Relaxed crystal structures

CuRhTiO4 (Imma), relaxed in r2SCAN:
{"group": "Imma", "cell": {"a": 5.964, "b": 6.133, "c": 8.287}, "sites": [["Cu", "4e", 0, 0.25, 0.13], ["Rh", "4b", 0, 0, 0.5], ["Ti", "4d", 0.25, 0.25, 0.75], ["O", "8h", 0, 0.9661, 0.2504], ["O", "8i", 0.2709, 0.25, 0.9877]]}

LiTiIrO4 (Imma), relaxed in r2SCAN:
{"group": "Imma", "cell": {"a": 5.932, "b": 6.282, "c": 7.998}, "sites": [["Li", "4e", 0, 0.25, 0.1343], ["Ir", "4b", 0, 0, 0.5], ["Ti", "4d", 0.25, 0.25, 0.75], ["O", "8h", 0, 0.96, 0.2432], ["O", "8i", 0.2748, 0.25, 0.9972]]}

LiTiRuO4 (Imm2), relaxed in r2SCAN:
{"group": "Imm2", "cell": {"a": 5.957, "b": 5.682, "c": 8.478}, "sites": [["Li", "2a", 0, 0, 0.125], ["Li", "2b", 0, 0.5, 0.8768], ["Ru", "4d", 0, 0.2252, 0.5131], ["Ti", "4c", 0.2489, 0, 0.7535], ["O", "4d", 0, 0.2684, 0.2684], ["O", "4d", 0, 0.2243, 0.7612], ["O", "4c", 0.2803, 0, 0.9916], ["O", "4c", 0.2628, 0, 0.5217]]}

LaCuTiO4 (Cmme), relaxed in r2SCAN:
{"group": "Cmme", "cell": {"a": 5.295, "b": 5.302, "c": 13.358}, "sites": [["Cu", "4c", 0, 0, 0], ["La", "4g", 0, 0.25, 0.3917], ["Ti", "4g", 0, 0.25, 0.7701], ["O", "4g", 0, 0.25, 0.5709], ["O", "4g", 0, 0.25, 0.9054], ["O", "8l", 0.25, 0, 0.2657]]}

LiRhTiO4 (Pmc21), relaxed in r2SCAN:
{"group": "Pmc2_1", "cell": {"a": 3.008, "b": 4.967, "c": 9.656}, "sites": [["Li", "2a", 0, 0.6815, 0.47], ["Rh", "2a", 0, 0.7302, 0.1369], ["Ti", "2b", 0.5, 0.2214, 0.3544], ["O", "2a", 0, 0.4505, 0.2946], ["O", "2b", 0.5, 0.9486, 0.2257], ["O", "2a", 0, 0.949, 0.9597], ["O", "2b", 0.5, 0.539, 0.0358]]}

LiRhTiO4 (Pmc21), no spin, relaxed in r2SCAN:
{"group": "Pmc2_1", "cell": {"a": 3.004, "b": 4.947, "c": 9.708}, "sites": [["Li", "2a", 0, 0.6816, 0.468], ["Ti", "2a", 0, 0.7436, 0.15], ["Rh", "2b", 0.5, 0.2381, 0.3688], ["O", "2a", 0, 0.4725, 0.2854], ["O", "2b", 0.5, 0.946, 0.2148], ["O", "2a", 0, 0.9479, 0.9672], ["O", "2b", 0.5, 0.5366, 0.0429]]}

LiRhTiO4 (Pmn21), no spin, relaxed in r2SCAN:
{"group": "Pmn2_1", "cell": {"a": 3.003, "b": 9.706, "c": 4.938}, "sites": [["Li", "2a", 0, 0.2006, 0.935], ["Rh", "2a", 0, 0.884, 0.9823], ["Ti", "2a", 0, 0.3891, 0.5167], ["O", "2a", 0, 0.0409, 0.7105], ["O", "2a", 0, 0.5239, 0.8356], ["O", "2a", 0, 0.7073, 0.2217], ["O", "2a", 0, 0.2283, 0.2984]]}

LiRhTiO4 (Pm), relaxed in r2SCAN:
{"group": "Pm", "cell": {"a": 4.961, "b": 3.005, "c": 9.674, "beta": 89.48}, "sites": [["Li", "1a", 0.6815, 0, 0.47], ["Li", "1b", 0.181, 0.5, 0.0274], ["Rh", "1a", 0.7347, 0, 0.1303], ["Rh", "1a", 0.2626, 0, 0.6337], ["Ti", "1b", 0.2287, 0.5, 0.353], ["Ti", "1b", 0.7601, 0.5, 0.8462], ["O", "1a", 0.4571, 0, 0.2925], ["O", "1a", 0.5551, 0, 0.7843], ["O", "1b", 0.9724, 0.5, 0.2145], ["O", "1b", 0.0437, 0.5, 0.7198], ["O", "1a", 0.96, 0, 0.9557], ["O", "1a", 0.049, 0, 0.4555], ["O", "1b", 0.5505, 0.5, 0.0333], ["O", "1b", 0.458, 0.5, 0.5322]]}

NaRhTiO4 (Cmc21), relaxed in r2SCAN:
{"group": "Cmc2_1", "cell": {"a": 2.991, "b": 9.764, "c": 10.055}, "sites": [["Na", "4a", 0, 0.3832, 0.25], ["Rh", "4a", 0, 0.1372, 0.0725], ["Ti", "4a", 0, 0.1226, 0.4291], ["O", "4a", 0, 0.4898, 0.0087], ["O", "4a", 0, 0.0636, 0.263], ["O", "4a", 0, 0.7643, 0.1095], ["O", "4a", 0, 0.7575, 0.3992]]}

LiRhTiO4 (Imma), relaxed in LDA:
{"group": "Imma", "cell": {"a": 5.841, "b": 6.067, "c": 7.918}, "sites": [["Li", "4e", 0, 0.25, 0.1334], ["Rh", "4b", 0, 0, 0.5], ["Ti", "4d", 0.25, 0.25, 0.75], ["O", "8h", 0, 0.9653, 0.2455], ["O", "8i", 0.273, 0.25, 0.9967]]}

LiRhTiO4 (Pmc21), relaxed in LDA:
{"group": "Pmc2_1", "cell": {"a": 2.977, "b": 4.887, "c": 9.498}, "sites": [["Li", "2a", 0, 0.6809, 0.47], ["Rh", "2a", 0, 0.7279, 0.138], ["Ti", "2b", 0.5, 0.2201, 0.3558], ["O", "2a", 0, 0.4509, 0.2945], ["O", "2b", 0.5, 0.9424, 0.2259], ["O", "2a", 0, 0.9499, 0.9614], ["O", "2b", 0.5, 0.5372, 0.037]]}

LiRhTiO4 (Ima2), no spin, relaxed in r2SCAN:
{"group": "Ima2", "cell": {"a": 6.093, "b": 8.162, "c": 5.935}, "sites": [["Li", "4b", 0.25, 0.1294, 0], ["Rh", "4a", 0, 0, 0.5057], ["Ti", "4b", 0.25, 0.7585, 0.2843], ["O", "8c", 0.9674, 0.2491, 0.016], ["O", "4b", 0.25, 0.9939, 0.2724], ["O", "4b", 0.25, 0.985, 0.7312]]}
